Relaxed crystal structures

LaB3O6 (P21), relaxed in r2SCAN:
{"group": "P2_1", "cell": {"a": 9.435, "b": 4.253, "c": 4.519, "beta": 101.83}, "sites": [["La", "2a", 0.8136, 0, 0.4559], ["B", "2a", 0.9262, 0.535, 0.0507], ["B", "2a", 0.4989, 0.502, 0.3202], ["B", "2a", 0.6477, 0.5263, 0.8895], ["O", "2a", 0.9433, -0.1215, 0.009], ["O", "2a", 0.0801, -0.0113, 0.6382], ["O", "2a", 0.2108, -0.0717, 0.1501], ["O", "2a", 0.3766, -0.0469, 0.8092], ["O", "2a", 0.4675, -0.1423, 0.3582], ["O", "2a", 0.6331, -0.137, 0.8295]]}

LaBeBO4 (P63), relaxed in r2SCAN:
{"group": "P6_3", "cell": {"a": 4.583, "c": 7.955}, "sites": [["La", "2a", 0, 0, 0.25], ["Be", "2b", "1/3", "2/3", 0.0484], ["B", "2b", "1/3", "2/3", 0.4442], ["O", "2b", "1/3", "2/3", 0.2552], ["O", "6c", 0.3655, 0.0216, -0.0032]]}
